Relaxed surfaces of TeW3Mg4O16 (P2)

Miller indices refer to the conventional cell with roughly a = 9.4 Å, b = 5.7 Å, c = 4.9 Å, beta = 91.0°. A slab's termination, or an adsorbate's site, needn't be the most stable one. Unless it was free, the lattice is the bulk crystal's, which may come from another functional.

A (100) slab (16 Mg, 64 O, 4 Te and 12 W atoms), relaxed in r2SCAN with the first 52 atoms held:
96
Lattice="4.9442 0 0 0 11.3361 0 0 0 33.4938" pbc="T T F"
W 2.39 1.06 12.058
W 4.862 4.669 12.058
W 2.39 6.728 12.058
W 4.862 10.337 12.058
O 0.83 0.651 13.071
O 3.304 5.091 13.068
O 0.83 6.319 13.071
O 3.304 10.759 13.068
O 3.118 2.163 13.27
O 0.659 3.564 13.254
O 3.118 7.831 13.27
O 0.659 9.232 13.254
Mg 4.831 1.927 14.396
Mg 2.382 3.825 14.406
Mg 4.831 7.595 14.396
Mg 2.382 9.493 14.406
O 1.611 2.111 15.525
O 4.039 3.487 15.539
O 1.611 7.779 15.525
O 4.039 9.155 15.539
O 3.885 0.563 15.737
O 1.412 5.043 15.723
O 3.885 6.231 15.737
O 1.412 10.711 15.723
W 2.307 1.027 16.747
Te 4.779 4.683 16.747
W 2.307 6.695 16.747
Te 4.779 10.351 16.747
O 0.729 0.563 17.757
O 3.203 5.043 17.771
O 0.729 6.231 17.757
O 3.203 10.711 17.771
O 3.004 2.111 17.968
O 0.576 3.487 17.955
O 3.004 7.779 17.968
O 0.576 9.155 17.955
Mg 4.727 1.927 19.097
Mg 2.232 3.825 19.088
Mg 4.727 7.595 19.097
Mg 2.232 9.493 19.088
O 1.497 2.163 20.224
O 3.956 3.564 20.24
O 1.497 7.831 20.224
O 3.956 9.232 20.24
O 3.785 0.651 20.423
O 1.311 5.091 20.426
O 3.785 6.319 20.423
O 1.311 10.759 20.426
W 2.225 1.06 21.435
W 4.697 4.669 21.435
W 2.225 6.728 21.435
W 4.697 10.337 21.435
O 0.749 0.188 7.285
Te 4.345 9.683 7.44
W 2.11 1.295 7.782
O 3.528 5.07 8.335
O 3.145 10.965 8.343
O 1.112 2.677 8.355
O 4.564 5.83 8.365
O 3.345 8.346 8.357
O 3.502 2.187 8.574
O 0.736 9.161 8.612
Mg 2.484 3.771 9.617
Mg 4.753 7.588 9.65
Mg 2.329 9.504 9.677
Mg 4.887 1.944 9.86
O 4.142 3.576 10.838
O 1.652 7.781 10.81
O 1.688 2.199 10.874
O 4.091 9.246 10.886
O 1.467 5.064 11.013
O 1.451 10.794 11.014
O 3.949 0.647 11.059
O 3.943 6.315 11.057
O 0.672 0.646 22.437
O 0.666 6.315 22.435
O 3.163 5.126 22.479
O 3.148 10.732 22.48
O 0.523 3.578 22.608
O 2.926 7.867 22.62
O 2.963 2.113 22.684
O 0.473 9.244 22.656
Mg 4.672 7.612 23.634
Mg 4.806 1.92 23.844
Mg 2.286 3.836 23.817
Mg 2.13 9.439 23.877
O 3.879 3.493 24.882
O 1.113 7.855 24.92
O 0.051 0.162 25.129
O 1.27 2.678 25.137
O 3.503 8.345 25.139
O 1.469 5.297 25.151
O 1.087 10.738 25.159
W 2.504 6.963 25.712
Te 0.269 4.015 26.053
O 3.866 5.856 26.208

A (100) slab (16 Mg, 64 O, 4 Te and 12 W atoms), relaxed in r2SCAN with the first 52 atoms held:
96
Lattice="4.9442 0 0 0 11.3361 0 0 0 33.4938" pbc="T T F"
W 2.39 1.06 12.058
W 4.862 4.669 12.058
W 2.39 6.728 12.058
W 4.862 10.337 12.058
O 0.83 0.651 13.071
O 3.304 5.091 13.068
O 0.83 6.319 13.071
O 3.304 10.759 13.068
O 3.118 2.163 13.27
O 0.659 3.564 13.254
O 3.118 7.831 13.27
O 0.659 9.232 13.254
Mg 4.831 1.927 14.396
Mg 2.382 3.825 14.406
Mg 4.831 7.595 14.396
Mg 2.382 9.493 14.406
O 1.611 2.111 15.525
O 4.039 3.487 15.539
O 1.611 7.779 15.525
O 4.039 9.155 15.539
O 3.885 0.563 15.737
O 1.412 5.043 15.723
O 3.885 6.231 15.737
O 1.412 10.711 15.723
W 2.307 1.027 16.747
Te 4.779 4.683 16.747
W 2.307 6.695 16.747
Te 4.779 10.351 16.747
O 0.729 0.563 17.757
O 3.203 5.043 17.771
O 0.729 6.231 17.757
O 3.203 10.711 17.771
O 3.004 2.111 17.968
O 0.576 3.487 17.955
O 3.004 7.779 17.968
O 0.576 9.155 17.955
Mg 4.727 1.927 19.097
Mg 2.232 3.825 19.088
Mg 4.727 7.595 19.097
Mg 2.232 9.493 19.088
O 1.497 2.163 20.224
O 3.956 3.564 20.24
O 1.497 7.831 20.224
O 3.956 9.232 20.24
O 3.785 0.651 20.423
O 1.311 5.091 20.426
O 3.785 6.319 20.423
O 1.311 10.759 20.426
W 2.225 1.06 21.435
W 4.697 4.669 21.435
W 2.225 6.728 21.435
W 4.697 10.337 21.435
O 0.776 0.166 7.24
Te 4.351 9.667 7.433
W 2.126 1.27 7.77
O 1.104 2.631 8.35
O 3.165 10.963 8.344
O 3.357 8.338 8.356
O 3.335 5.302 8.495
O 3.502 2.197 8.556
O 4.581 5.648 8.56
O 0.751 9.159 8.598
Mg 2.467 3.753 9.604
Mg 4.768 7.578 9.638
Mg 2.338 9.492 9.682
Mg 4.877 1.95 9.86
O 4.135 3.583 10.832
O 1.654 7.78 10.804
O 1.686 2.196 10.871
O 4.098 9.247 10.881
O 1.47 5.061 11.021
O 1.454 10.792 11.014
O 3.949 0.648 11.057
O 3.957 6.33 11.079
O 0.657 0.662 22.415
O 0.666 6.316 22.436
O 3.161 5.124 22.48
O 3.144 10.729 22.473
O 0.517 3.579 22.613
O 2.929 7.864 22.623
O 2.96 2.112 22.69
O 0.48 9.251 22.662
Mg 4.682 7.618 23.634
Mg 2.277 3.824 23.812
Mg 4.791 1.91 23.855
Mg 2.148 9.421 23.89
O 3.864 3.491 24.895
O 1.112 7.865 24.937
O 0.034 11.316 24.934
O 1.28 10.97 24.999
O 1.257 2.67 25.137
O 1.45 5.295 25.15
O 3.511 8.299 25.144
W 2.489 6.938 25.724
Te 0.264 3.999 26.061
O 3.839 5.834 26.254
